Relaxed crystal structures

Y2TeSe (R3m), relaxed in r2SCAN+rVV10:
{"group": "R3m", "cell": {"a": 4.091, "c": 21.738}, "sites": [["Y", "3a", 0, 0, 0], ["Y", "3a", 0, 0, 0.1876], ["Te", "3a", 0, 0, 0.4261], ["Se", "3a", 0, 0, 0.5963]]}

Sc6TeSe3 (P21/m), relaxed in r2SCAN+rVV10:
{"group": "P2_1/m", "cell": {"a": 11.36, "b": 3.776, "c": 11.358, "beta": 114.88}, "sites": [["Sc", "2e", 0.0462, 0.25, 0.4062], ["Sc", "2e", 0.1351, 0.25, 0.9793], ["Sc", "2e", 0.3983, 0.25, 0.5288], ["Sc", "2e", 0.5665, 0.25, 0.9111], ["Sc", "2e", 0.7092, 0.25, 0.2722], ["Sc", "2e", 0.7758, 0.25, 0.7519], ["Te", "2e", 0.4303, 0.25, 0.2814], ["Se", "2e", 0.0365, 0.25, 0.1617], ["Se", "2e", 0.3286, 0.25, 0.9076], ["Se", "2e", 0.7789, 0.25, 0.524]]}

Ho3Te2Se2 (C2/m), relaxed in r2SCAN+rVV10:
{"group": "C2/m", "cell": {"a": 13.536, "b": 4.088, "c": 7.286, "beta": 98.7}, "sites": [["Ho", "2a", 0, 0, 0], ["Ho", "4i", 0.2462, 0, 0.7552], ["Te", "4i", 0.1171, 0, 0.3811], ["Se", "4i", 0.3728, 0, 0.1114]]}

Nd2TeSe (R3m), relaxed in r2SCAN+rVV10:
{"group": "R3m", "cell": {"a": 4.233, "c": 22.437}, "sites": [["Nd", "3a", 0, 0, 0], ["Nd", "3a", 0, 0, 0.1871], ["Te", "3a", 0, 0, 0.4262], ["Se", "3a", 0, 0, 0.5954]]}

Ca3Te2Se (P-3m1), relaxed in r2SCAN+rVV10:
{"group": "P-3m1", "cell": {"a": 4.382, "c": 10.757}, "sites": [["Ca", "1a", 0, 0, 0], ["Ca", "2d", "1/3", "2/3", 0.3474], ["Te", "2d", "1/3", "2/3", 0.8265], ["Se", "1b", 0, 0, 0.5]]}

Tb4TeSe3 (P63/mmc), relaxed in r2SCAN+rVV10:
{"group": "P6_3/mmc", "cell": {"a": 4.086, "c": 27.58}, "sites": [["Tb", "4e", 0, 0, 0.1767], ["Tb", "4f", "1/3", "2/3", 0.063], ["Te", "2c", "1/3", "2/3", 0.25], ["Se", "2a", 0, 0, 0], ["Se", "4f", "1/3", "2/3", 0.6195]]}

NaNb6Te6Se2 (P-3), relaxed in r2SCAN+rVV10:
{"group": "P-3", "cell": {"a": 10.488, "c": 3.592}, "sites": [["Na", "1a", 0, 0, 0], ["Nb", "6g", 0.1101, 0.4968, 0.2485], ["Te", "6g", 0.0548, 0.728, 0.2526], ["Se", "2d", "1/3", "2/3", 0.7495]]}
